Relaxed surfaces of Pt2TlS3 (P-3m1)

Miller indices refer to the conventional cell with roughly a = 7.1 Å, c = 5.9 Å. A slab's termination, or an adsorbate's site, needn't be the most stable one. Unless it was free, the lattice is the bulk crystal's, which may come from another functional.

A (0001) slab (8 Pt, 12 S and 4 Tl atoms), relaxed in r2SCAN+rVV10:
24
Lattice="7.1175 0 0 -3.5587 6.1639 0 0 0 24.6175" pbc="T T F"
Tl 3.559 2.055 7.23
S 0 2.096 8.22
S -1.744 5.116 8.22
S 1.744 5.116 8.22
Pt 0 0 9.401
Pt -1.775 3.085 9.413
Pt 1.775 3.085 9.413
Pt 0 6.159 9.413
S 1.804 1.042 10.578
S 5.314 1.042 10.578
S 3.559 4.081 10.578
Tl 0 4.109 11.615
Tl 3.559 2.055 13.002
S 0 2.083 14.039
S -1.755 5.122 14.039
S 1.755 5.122 14.039
Pt 0 0 15.217
Pt 3.559 0.005 15.204
Pt 1.784 3.079 15.204
Pt 5.334 3.079 15.204
S 1.815 1.048 16.398
S 5.302 1.048 16.398
S 3.559 4.068 16.398
Tl 0 4.109 17.387
